Crystal record: Mg2ZnIn2Se6 (P1)

Mg2ZnIn2Se6 was built from Zn3In2Se6 (R3; itself a constructed crystal) by replacing 66.7% of the Zn by Mg in an ordered pattern.

Our DFT code relaxed the cell in PBEsol, with our DFT code's soft PAW datasets, plane waves to 420 eV, Gaussian smearing of 0.02 eV. That geometry also served for G0W0@HSE06 (VASP) and LDA+U (VASP; U = 7.5 eV on Zn d).

Computing times, on virtual CPUs of a shared AMD EPYC server
Method | k-points | One run
PBEsol (our DFT code) | 5×5×5 | 3.4 min on 1 CPU
LDA+U (VASP) | 5×5×5 | not given
r2SCAN (our DFT code) | 5×5×5 | 92 s on 2 CPUs
HSE06 (our DFT code) | 3×3×3 | 2.1 min on 2 CPUs
G0W0@HSE06 (VASP) | 2×2×2 | not given
evGW0@r2SCAN (VASP) | 2×2×2 | not given
One run is the wall time to compute the 11-atom cell from scratch, at fixed geometry with those k-points, plus any analysis of its bands, orbitals and charges, which differs between methods.

The G0W0@HSE06 gap is rough, as its basis and k-mesh aren't fully converged.

Band gap (eV): PBEsol gives 0.94, G0W0@HSE06 gives 2.49, LDA+U gives 0.88
Formation energy (eV/atom): PBEsol gives −0.775
Volume per atom (Å³): PBEsol gives 26.64
Bulk modulus (GPa): PBEsol gives 34

In PBEsol the gap is direct; the valence edge is mainly Se p; the conduction edge is mainly In s and Se p. The self-consistent evGW0@r2SCAN in the program VASP gives a band gap of 2.42 eV. r2SCAN in our DFT code disagrees on the formation energy, giving −0.990 eV/atom. The hybrid DD-RSH-CAM in our DFT code has no result, as it needs a permittivity, and no sound one was reached.

At 0 K, PBEsol finds no imaginary vibration at the zone centre.

Triclinic, P1 (No. 1), with a = 7.119 Å, b = 7.126 Å, c = 7.808 Å, α = 63.0°, β = 63.4°, γ = 60.0°
Zn (0.310, 0.006, 0.997)
Mg (0.000, 0.681, 0.012), (0.687, 0.317, 0.999)
Se (0.299, 0.281, 0.118), (0.615, 0.641, 0.117), (0.962, 0.953, 0.155), (0.796, 0.490, 0.612), (0.485, 0.092, 0.631), (0.093, 0.788, 0.626)
In (0.163, 0.155, 0.513), (0.492, 0.496, 0.509)